Relaxed surfaces of LaPd5Sb (R-3)

Miller indices refer to the conventional cell with roughly a = 5.4 Å, c = 31.7 Å. A slab's termination, or an adsorbate's site, needn't be the most stable one. Unless it was free, the lattice is the bulk crystal's, which may come from another functional.

A (0001) slab (2 La, 10 Pd and 2 Sb atoms), relaxed in RPBE with the first 7 atoms held:
14
Lattice="5.4501 0 0 -2.725 4.7199 0 0 0 23.9198" pbc="T T F"
Pd 2.699 0.012 6.67
Pd 4.09 2.331 6.67
Pd 1.386 2.376 6.67
Sb 0 0 7.375
Pd 0 3.147 8.917
La 2.725 1.573 9.516
Pd 0 0 10.115
Sb 0 3.147 11.473
Pd 1.495 0.565 12.51
Pd 4.213 1.013 12.51
Pd 2.466 3.142 12.51
La 0 3.147 14.708
Pd 0 0 14.884
Pd 2.725 1.573 14.851

A (0001) slab (2 La, 10 Pd and 2 Sb atoms), relaxed in RPBE with the first 8 atoms held:
14
Lattice="5.4501 0 0 -2.725 4.7199 0 0 0 23.9198" pbc="T T F"
Pd 0 0 6.573
Pd 2.725 1.573 6.606
La 0 3.147 6.694
Pd 1.481 0.596 8.958
Pd 4.193 0.985 8.958
Pd 2.501 3.139 8.958
Sb 0 3.147 9.905
Pd 0 0 11.305
La 2.725 1.573 11.973
Pd 0 3.147 12.419
Sb 0 0 14.037
Pd 2.709 0.008 14.718
Pd 4.088 2.342 14.718
Pd 1.378 2.37 14.718

A (0001) slab with H added as an adsorbate (1 H, 2 La, 10 Pd and 2 Sb atoms), relaxed in RPBE with the first 7 atoms held:
15
Lattice="5.4501 0 0 -2.725 4.7199 0 0 0 23.9198" pbc="T T F"
Pd 2.699 0.012 6.67
Pd 4.09 2.331 6.67
Pd 1.386 2.376 6.67
Sb 0 0 7.375
Pd 0 3.147 8.917
La 2.725 1.573 9.516
Pd 0 0 10.115
Sb 0.007 3.096 11.482
Pd 2.505 3.094 12.441
Pd 1.523 0.532 12.531
Pd 4.237 0.952 12.546
La 0.022 3.129 14.714
Pd 2.738 1.667 14.867
Pd 2.741 4.59 14.88
H 2.744 3.154 15.925

A (0001) slab with H added as an adsorbate (1 H, 2 La, 10 Pd and 2 Sb atoms), relaxed in RPBE with the first 8 atoms held:
15
Lattice="5.4501 0 0 -2.725 4.7199 0 0 0 23.9198" pbc="T T F"
Pd 0 0 6.573
Pd 2.725 1.573 6.606
La 0 3.147 6.694
Pd 1.481 0.596 8.958
Pd 4.193 0.985 8.958
Pd 2.501 3.139 8.958
Sb 0 3.147 9.905
Pd 0 0 11.305
La 2.725 1.573 11.969
Pd 0 3.147 12.434
Sb 0 0 14.04
Pd 1.338 2.324 14.724
Pd -1.381 2.399 14.724
Pd 0.044 4.716 14.724
H 2.725 1.573 15.643

A (0001) slab with CO added as an adsorbate (1 C, 2 La, 1 O, 10 Pd and 2 Sb atoms), relaxed in RPBE with the first 7 atoms held:
16
Lattice="5.4501 0 0 -2.725 4.7199 0 0 0 23.9198" pbc="T T F"
Pd 2.699 0.012 6.67
Pd 4.09 2.331 6.67
Pd 1.386 2.376 6.67
Sb 0 0 7.375
Pd 0 3.147 8.917
La 2.725 1.573 9.516
Pd 0 0 10.115
Sb 0.005 3.146 11.472
Pd 1.488 0.579 12.535
Pd 4.211 0.996 12.537
Pd 2.488 3.145 12.537
La 0.005 3.145 14.673
Pd 2.729 1.572 14.927
Pd -2.718 4.719 14.924
C 2.729 1.575 16.823
O 2.729 1.578 17.986

A (0001) slab with CO added as an adsorbate (1 C, 2 La, 1 O, 10 Pd and 2 Sb atoms), relaxed in RPBE with the first 7 atoms held:
16
Lattice="5.4501 0 0 -2.725 4.7199 0 0 0 23.9198" pbc="T T F"
Pd 2.699 0.012 6.67
Pd 4.09 2.331 6.67
Pd 1.386 2.376 6.67
Sb 0 0 7.375
Pd 0 3.147 8.917
La 2.725 1.573 9.516
Pd 0 0 10.115
Sb -0.045 3.211 11.467
Pd 4.129 1.044 12.416
Pd 1.4 0.614 12.585
Pd 2.41 3.179 12.605
La -0.068 3.145 14.644
Pd 2.753 1.514 14.938
Pd 5.26 0.104 14.997
C 3.963 0.812 16.439
O 3.96 0.766 17.621
